Relaxed point defects in MgSnGa2Na4O8 (P2/m)

Each is one defect in a periodic cell, named by the atoms that it adds and removes. Nearby atoms may have rearranged, and its site needn't be the most stable one. Unless it was free, the lattice is the bulk crystal's, which may come from another functional.

One interstitial H atom (Ga12HMg6Na24O48Sn6, charge +1), loosely relaxed in r2SCAN+rVV10:
97
Lattice="7.0059 -6.0794 -5.3279 7.0059 6.0794 -5.3279 1.7533 0 10.6616" pbc="T T T"
O 8.746 -2.991 -6.517
O 11.331 -1.544 -6.421
O 8.806 0.015 -6.419
O 14.037 -0.008 -6.39
O 11.34 1.546 -6.415
O 8.78 3.048 -6.433
Ga 9.635 -1.411 -5.348
Mg 12.26 0.002 -5.323
Ga 9.636 1.454 -5.333
O 8.024 -4.551 -4.301
O 10.454 -3.097 -4.305
O 7.943 -1.547 -4.265
O 10.464 -0.002 -4.25
O 7.93 1.541 -4.252
O 10.47 3.046 -4.251
O 7.95 4.547 -4.259
Na 6.125 -4.611 -2.661
Na 3.508 -3.044 -2.668
Na 8.767 -3.045 -2.678
Na 6.141 -1.466 -2.668
Na 11.385 -1.458 -2.665
Na 8.761 -0.001 -2.668
Na 14.012 0.001 -2.662
Na 6.142 1.464 -2.678
Na 11.389 1.457 -2.661
Na 8.763 3.019 -2.664
Na 6.107 4.604 -2.668
O 9.595 -4.558 -1.118
O 7.03 -3.04 -1.097
O 9.594 -1.541 -1.106
O 1.849 0.014 -1.08
O 7.059 0.002 -1.094
O 12.32 0.003 -1.081
O 4.32 1.523 -1.101
O 9.599 1.535 -1.091
O 7.033 3.037 -1.09
O 9.59 4.529 -1.08
O 4.315 -1.506 -1.048
Ga 2.563 1.622 -0.276
Ga 7.879 -4.627 -0.004
Sn 5.259 -3.038 0.006
Sn 10.51 -3.043 -0.014
Ga 2.602 -1.515 -0.046
Ga 7.89 -1.456 -0.013
Ga 13.144 -1.445 -0.008
Mg 0.01 -0.001 -0.007
Mg 5.301 0.002 -0.022
Mg 10.515 -0.003 -0.007
Ga 7.895 1.448 -0.007
Ga 13.141 1.444 0.005
Sn 5.264 3.046 -0.004
Sn 10.515 3.032 0.011
Ga 7.879 4.615 0.021
O 6.174 -4.54 1.094
O 8.723 -3.044 1.063
O 6.174 -1.532 1.085
O 11.433 -1.534 1.074
O 8.71 -0.004 1.068
O 13.984 0.002 1.084
O 6.163 1.531 1.077
O 11.435 1.53 1.095
O 8.723 3.033 1.086
O 6.163 4.535 1.102
O 3.527 -0.097 1.227
H 2.932 0.619 1.473
Na 9.596 -4.61 2.603
Na 12.28 -3.007 2.61
Na 9.629 -1.448 2.638
Na 7.016 -3.042 2.664
Na 4.429 -1.536 2.73
Na 7.017 -0.009 2.66
Na 12.262 0.008 2.658
Na 4.5 1.505 2.734
Na 9.635 1.464 2.658
Na 7.024 3.045 2.664
Na 9.634 4.618 2.65
Na 1.642 -0.109 2.773
O 7.864 -4.543 4.246
O 7.833 -1.532 4.238
O 7.837 1.534 4.233
O 5.298 3.046 4.244
O 7.858 4.55 4.237
O 5.303 -3.052 4.263
O 5.312 -0.003 4.256
Sn 8.74 -3.024 5.325
Ga 6.133 -1.45 5.335
Mg 3.507 -0.005 5.322
Mg 8.758 0.005 5.319
Ga 6.141 1.448 5.336
Sn 8.746 3.034 5.323
O 6.993 -3.049 6.433
O 4.428 -1.54 6.423
O 1.701 -0.002 6.4
O 6.97 -0.004 6.413
O 4.424 1.537 6.412
O 6.983 3.043 6.417
Na 5.27 -0.015 7.964

One interstitial H atom (Ga12HMg6Na24O48Sn6, charge -1), loosely relaxed in r2SCAN+rVV10:
97
Lattice="7.0059 -6.0794 -5.3279 7.0059 6.0794 -5.3279 1.7533 0 10.6616" pbc="T T T"
Na 10.516 -0.013 -7.976
O 8.684 -3.039 -6.541
O 14.094 0.052 -6.47
O 11.363 -1.555 -6.354
O 8.8 0.006 -6.417
O 11.344 1.54 -6.43
O 8.794 3.04 -6.409
Ga 9.612 -1.463 -5.363
Mg 12.283 0.005 -5.35
Ga 9.639 1.448 -5.324
Sn 7.012 3.039 -5.314
O 10.181 -3.04 -4.395
O 7.868 -4.562 -4.263
O 7.868 -1.518 -4.263
O 10.458 0.009 -4.253
O 7.935 1.536 -4.233
O 10.488 3.039 -4.247
O 7.935 4.543 -4.233
Na 6.127 -4.613 -2.686
Na 8.738 -3.04 -2.674
Na 6.127 -1.466 -2.685
Na 8.759 -0.013 -2.69
Na 14.03 0.01 -2.669
Na 11.396 1.473 -2.669
Na 8.755 3.04 -2.656
Na 11.358 -1.386 -2.63
Na 3.51 0.013 -2.648
Na 6.127 1.495 -2.603
Na 3.529 3.039 -2.608
Na 6.128 4.584 -2.603
O 9.622 -4.529 -1.093
O 7.041 -3.039 -1.107
O 9.622 -1.55 -1.093
O 4.339 -1.539 -1.102
O 7.088 -0.051 -1.142
O 1.794 -0.005 -1.089
O 12.314 -0.004 -1.063
O 9.608 1.532 -1.101
O 9.608 4.548 -1.101
O 4.357 1.555 -1.026
O 7.035 3.04 -1.029
Ga 7.896 -4.625 -0.021
Sn 5.264 -3.04 -0.015
Sn 10.523 -3.04 0.033
Ga 7.896 -1.454 -0.021
Ga 13.144 -1.461 0.039
Ga 2.634 -1.448 0.004
Mg 5.278 -0.004 -0.022
Mg 10.521 -0.006 0.011
Mg 15.754 -0.005 0.008
Ga 7.893 1.433 -0.034
Ga 13.136 1.446 0.005
Ga 2.607 1.462 -0.034
Sn 10.511 3.04 0.005
Ga 7.893 4.646 -0.035
Sn 5.245 3.038 0.243
O 6.31 1.375 1.029
O 6.31 4.703 1.028
O 6.181 -4.528 1.077
O 8.72 -3.04 1.071
O 6.181 -1.552 1.077
O 11.429 -1.527 1.131
O 3.453 -0.01 1.076
O 8.75 -0.029 1.06
O 13.962 -0.009 1.098
O 11.438 1.535 1.095
O 8.769 3.038 1.103
H 5.106 3.039 2.043
Na 1.753 0.013 2.638
Na 9.622 -4.616 2.652
Na 7.008 -3.04 2.656
Na 4.39 -1.473 2.659
Na 9.621 -1.463 2.653
Na 7.024 -0.01 2.659
Na 4.353 1.386 2.697
Na 9.63 1.461 2.66
Na 7.015 3.04 2.666
Na 12.259 3.04 2.666
Na 9.63 4.619 2.66
O 7.81 -4.552 4.232
O 5.277 -3.039 4.237
O 7.81 -1.527 4.232
O 5.307 0.005 4.265
O 7.847 1.539 4.257
O 7.847 4.541 4.257
O 5.34 3.04 4.387
Sn 8.75 -3.04 5.305
Ga 6.13 -1.446 5.333
Mg 3.516 0.006 5.339
Mg 8.748 0.005 5.336
Ga 6.138 1.461 5.367
O 6.965 -3.04 6.404
O 4.432 -1.536 6.423
O 1.744 0.028 6.388
O 6.956 0.008 6.426
O 4.423 1.527 6.459
O 7.02 3.039 6.475

One interstitial H atom (Ga12HMg6Na24O48Sn6, charge +1), relaxed in HSE06:
97
Lattice="7.0059 -6.0794 -5.3279 7.0059 6.0794 -5.3279 1.7533 0 10.6616" pbc="T T T"
O 8.738 -2.992 -6.512
O 11.328 -1.55 -6.408
O 8.811 0.014 -6.412
O 14.038 -0.008 -6.383
O 11.338 1.552 -6.405
O 8.776 3.049 -6.426
Ga 9.636 -1.407 -5.342
Mg 12.26 0.003 -5.321
Ga 9.637 1.453 -5.331
O 8.023 -4.545 -4.305
O 10.461 -3.091 -4.311
O 7.944 -1.555 -4.277
O 10.46 0 -4.253
O 7.932 1.549 -4.264
O 10.478 3.042 -4.26
O 7.952 4.544 -4.267
Na 6.123 -4.613 -2.661
Na 3.512 -3.045 -2.672
Na 8.769 -3.046 -2.679
Na 6.141 -1.465 -2.669
Na 11.386 -1.456 -2.664
Na 8.761 -0.001 -2.669
Na 14.009 0 -2.662
Na 6.143 1.463 -2.68
Na 11.39 1.456 -2.659
Na 8.764 3.021 -2.664
Na 6.103 4.606 -2.668
O 9.597 -4.55 -1.106
O 7.023 -3.041 -1.089
O 9.595 -1.548 -1.096
O 1.858 0.015 -1.066
O 7.061 0.001 -1.089
O 12.325 0.003 -1.074
O 4.319 1.53 -1.092
O 9.597 1.542 -1.081
O 7.022 3.038 -1.082
O 9.591 4.522 -1.069
O 4.315 -1.516 -1.037
Ga 2.564 1.632 -0.278
Ga 7.878 -4.627 -0.004
Sn 5.261 -3.041 0.006
Sn 10.512 -3.042 -0.014
Ga 2.602 -1.522 -0.048
Ga 7.89 -1.457 -0.014
Ga 13.142 -1.445 -0.007
Mg 0.011 0.002 -0.005
Mg 5.301 0.003 -0.021
Mg 10.514 -0.003 -0.007
Ga 7.892 1.449 -0.009
Ga 13.139 1.447 0.005
Sn 5.26 3.042 -0.001
Sn 10.513 3.031 0.01
Ga 7.878 4.615 0.02
O 6.173 -4.534 1.085
O 8.731 -3.046 1.052
O 6.175 -1.54 1.073
O 11.431 -1.541 1.063
O 8.703 -0.003 1.059
O 13.978 0.003 1.076
O 6.164 1.537 1.067
O 11.432 1.537 1.084
O 8.728 3.034 1.075
O 6.162 4.529 1.089
O 3.531 -0.103 1.224
H 2.931 0.613 1.465
Na 9.594 -4.616 2.605
Na 12.283 -3.005 2.608
Na 9.627 -1.443 2.635
Na 7.018 -3.042 2.662
Na 4.431 -1.533 2.727
Na 7.018 -0.007 2.66
Na 12.261 0.008 2.657
Na 4.5 1.508 2.733
Na 9.634 1.462 2.657
Na 7.025 3.046 2.664
Na 9.634 4.62 2.65
Na 1.637 -0.112 2.78
O 7.836 -1.541 4.25
O 7.839 1.544 4.247
O 7.858 4.545 4.249
O 7.862 -4.538 4.256
O 5.295 -3.05 4.27
O 5.317 -0.003 4.262
O 5.293 3.047 4.252
Sn 8.741 -3.029 5.326
Ga 6.134 -1.449 5.334
Mg 3.506 -0.005 5.321
Mg 8.758 0.005 5.32
Ga 6.139 1.448 5.336
Sn 8.751 3.037 5.324
O 7.001 -3.048 6.423
O 4.428 -1.549 6.411
O 1.696 -0.004 6.395
O 6.966 -0.003 6.407
O 4.422 1.544 6.401
O 6.992 3.042 6.405
Na 5.271 -0.018 7.964

One interstitial H atom (Ga12HMg6Na24O48Sn6, charge -1), loosely relaxed in HSE06:
97
Lattice="7.0059 -6.0794 -5.3279 7.0059 6.0794 -5.3279 1.7533 0 10.6616" pbc="T T T"
Na 10.516 -0.014 -7.976
O 8.674 -3.039 -6.535
O 14.099 0.051 -6.464
O 8.805 0.007 -6.411
O 11.344 1.544 -6.418
O 8.786 3.04 -6.399
O 11.367 -1.564 -6.341
Ga 9.611 -1.461 -5.362
Mg 12.284 0.005 -5.347
Ga 9.639 1.448 -5.322
Sn 7.013 3.039 -5.313
O 10.188 -3.04 -4.403
O 7.866 -4.554 -4.275
O 7.866 -1.526 -4.275
O 10.455 0.009 -4.255
O 10.493 3.039 -4.255
O 7.935 1.543 -4.242
O 7.935 4.536 -4.242
Na 6.128 -4.612 -2.686
Na 8.737 -3.04 -2.676
Na 6.128 -1.468 -2.686
Na 8.757 -0.016 -2.69
Na 14.03 0.005 -2.669
Na 11.396 1.472 -2.67
Na 8.753 3.04 -2.652
Na 11.361 -1.384 -2.628
Na 3.51 0.014 -2.648
Na 6.126 1.495 -2.602
Na 3.529 3.04 -2.605
Na 6.125 4.585 -2.602
O 9.625 -4.522 -1.085
O 7.035 -3.039 -1.095
O 9.626 -1.557 -1.085
O 4.337 -1.545 -1.09
O 7.093 -0.05 -1.136
O 1.799 -0.006 -1.083
O 12.317 -0.005 -1.06
O 9.608 1.538 -1.09
O 9.607 4.541 -1.089
O 4.362 1.564 -1.012
O 7.026 3.04 -1.016
Ga 7.897 -4.626 -0.021
Sn 5.264 -3.04 -0.012
Sn 10.525 -3.04 0.031
Ga 7.897 -1.454 -0.022
Ga 13.145 -1.461 0.038
Ga 2.632 -1.448 0.006
Mg 5.278 -0.005 -0.019
Mg 10.522 -0.007 0.012
Mg 15.753 -0.005 0.009
Ga 7.897 1.433 -0.031
Ga 13.135 1.446 0.003
Ga 2.605 1.46 -0.034
Sn 10.513 3.04 0.006
Ga 7.897 4.647 -0.032
Sn 5.246 3.04 0.235
O 6.308 1.388 1.019
O 6.309 4.69 1.019
O 6.181 -4.524 1.068
O 8.728 -3.04 1.059
O 6.181 -1.556 1.068
O 11.429 -1.535 1.121
O 3.448 -0.01 1.073
O 8.747 -0.032 1.055
O 13.957 -0.01 1.093
O 11.439 1.542 1.084
O 8.78 3.039 1.096
H 5.096 3.04 2.025
Na 1.751 0.016 2.638
Na 9.621 -4.617 2.653
Na 7.009 -3.04 2.654
Na 4.39 -1.473 2.658
Na 9.621 -1.462 2.653
Na 7.024 -0.005 2.658
Na 4.354 1.383 2.7
Na 9.63 1.461 2.659
Na 7.02 3.04 2.665
Na 12.257 3.039 2.667
Na 9.63 4.618 2.659
O 7.806 -4.547 4.241
O 5.268 -3.039 4.244
O 7.806 -1.532 4.241
O 5.311 0.006 4.269
O 7.849 1.546 4.267
O 7.849 4.533 4.267
O 5.338 3.04 4.39
Sn 8.748 -3.04 5.303
Ga 6.129 -1.446 5.331
Mg 3.516 0.007 5.34
Mg 8.747 0.004 5.337
Ga 6.139 1.461 5.366
O 6.968 -3.041 6.393
O 4.432 -1.543 6.412
O 1.742 0.031 6.383
O 6.951 0.009 6.42
O 4.423 1.535 6.449
O 7.026 3.039 6.468

One interstitial H atom (Ga12HMg6Na24O48Sn6, atomic moments summing to 0.8 μB), loosely relaxed in HSE06:
97
Lattice="7.0059 -6.0794 -5.3279 7.0059 6.0794 -5.3279 1.7533 0 10.6616" pbc="T T T"
O 8.729 -3.013 -6.476
O 11.347 -1.519 -6.438
O 8.814 0.015 -6.401
O 14.07 0.001 -6.41
O 11.353 1.546 -6.433
O 8.775 3.042 -6.424
Ga 9.654 -1.394 -5.304
Mg 12.269 0.007 -5.342
Ga 9.643 1.465 -5.33
O 7.918 -1.524 -4.27
O 10.467 0.046 -4.256
O 7.919 1.554 -4.257
O 10.485 2.985 -4.276
O 7.935 4.54 -4.261
O 7.81 -4.504 -4.245
O 10.514 -2.854 -4.238
Na 6.108 -4.611 -2.67
Na 8.77 -3.051 -2.701
Na 6.141 -1.461 -2.666
Na 11.397 -1.43 -2.659
Na 3.51 -0.002 -2.668
Na 8.76 0.005 -2.668
Na 14.01 0.002 -2.671
Na 6.144 1.472 -2.67
Na 11.387 1.452 -2.666
Na 8.771 3.045 -2.668
Na 6.129 4.622 -2.67
O 9.603 -4.542 -1.096
O 7.037 -3.046 -1.093
O 4.335 -1.545 -1.084
O 9.591 -1.544 -1.085
O 1.814 -0.018 -1.071
O 7.066 -0.002 -1.081
O 12.306 -0.001 -1.079
O 9.591 1.542 -1.077
O 4.357 1.554 -1.108
O 7.034 3.039 -1.072
O 9.592 4.523 -1.064
Ga 2.522 1.623 -0.191
Ga 7.886 -4.627 -0.018
Sn 5.263 -3.048 -0.01
Sn 10.512 -3.043 -0.007
Ga 2.619 -1.522 -0.033
Ga 7.894 -1.462 -0.01
Ga 13.131 -1.447 -0.005
Mg 5.295 -0.023 -0.016
Mg 10.503 -0.003 -0.001
Ga 13.122 1.448 -0.006
Ga 7.877 1.454 -0.004
Sn 10.502 3.03 0.021
Sn 5.244 3.059 -0.005
Ga 7.881 4.624 0
O 6.182 -4.54 1.071
O 8.742 -3.048 1.064
O 6.213 -1.57 1.065
O 11.422 -1.541 1.071
O 8.701 0.001 1.07
O 13.946 0 1.067
H 3.232 0.51 1.132
O 6.147 1.54 1.076
O 11.416 1.531 1.091
O 8.728 3.025 1.09
O 6.192 4.548 1.072
O 3.644 -0.392 1.287
Na 9.598 -4.623 2.625
Na 12.28 -3.008 2.635
Na 7.027 -3.051 2.653
Na 9.629 -1.45 2.656
Na 1.728 -0.024 2.684
Na 6.996 -0.001 2.657
Na 12.257 0.004 2.661
Na 4.428 1.489 2.707
Na 9.627 1.458 2.668
Na 7.005 3.045 2.659
Na 12.257 3.034 2.662
Na 9.62 4.616 2.657
Na 4.489 -1.606 2.789
O 7.821 -4.527 4.237
O 7.816 -1.527 4.244
O 7.834 1.546 4.247
O 7.838 4.543 4.248
O 5.277 -3.072 4.271
O 5.313 -0.003 4.275
O 5.286 3.043 4.253
Mg 8.749 -6.066 5.336
Sn 8.709 -3.012 5.334
Mg 3.502 -0.004 5.326
Mg 8.756 0.013 5.327
Ga 6.133 1.455 5.341
Sn 8.752 3.043 5.326
Ga 6.12 -1.443 5.36
O 6.945 -3.009 6.409
O 4.411 -1.543 6.418
O 1.701 0.002 6.392
O 6.959 0.009 6.413
O 4.423 1.545 6.41
O 6.984 3.046 6.402
